Relaxed structures: P63/mmc Os(0001) on Fm-3m Al(111)

1 cell of Os(0001) on 1 of Al(111), with [1-210] along [10-1]; the film is strained by +3.1% and +3.1% in the plane and −1.2% along its normal. The learned potential PET-MAD placed the film on the substrate, for up to three pairs of terminations. DFT then relaxed up to 6 Å on each side of the interface, with the rest of the substrate held and the rest of the film rigid, and the same atoms of each slab alone.

The interface (Al6Os6), relaxed in r2SCAN+rVV10:
12
Lattice="2.8127 0 0 -1.4063 2.4359 0 0 0 38.4" pbc="T T F"
Al 1.405 0.803 7.168
Al 0.002 1.62 9.486
Al 0 0 11.783
Al 1.406 0.812 14.079
Al -0.008 1.63 16.38
Al 2.797 0.01 18.693
Os 1.396 0.819 20.75
Os 2.799 0.009 22.837
Os 1.401 0.816 24.937
Os 2.791 0.014 27.078
Os 1.385 0.828 29.226
Os 2.791 0.017 31.273

The strained slab of P63/mmc Os(0001) alone (Os6), relaxed in r2SCAN+rVV10:
6
Lattice="2.8127 0 0 -1.4063 2.4359 0 0 0 24" pbc="T T F"
Os 1.421 0.805 6.776
Os -1.395 2.43 8.806
Os 1.426 0.802 10.924
Os -1.403 2.435 13.062
Os 1.411 0.814 15.21
Os 0.004 0.003 17.257
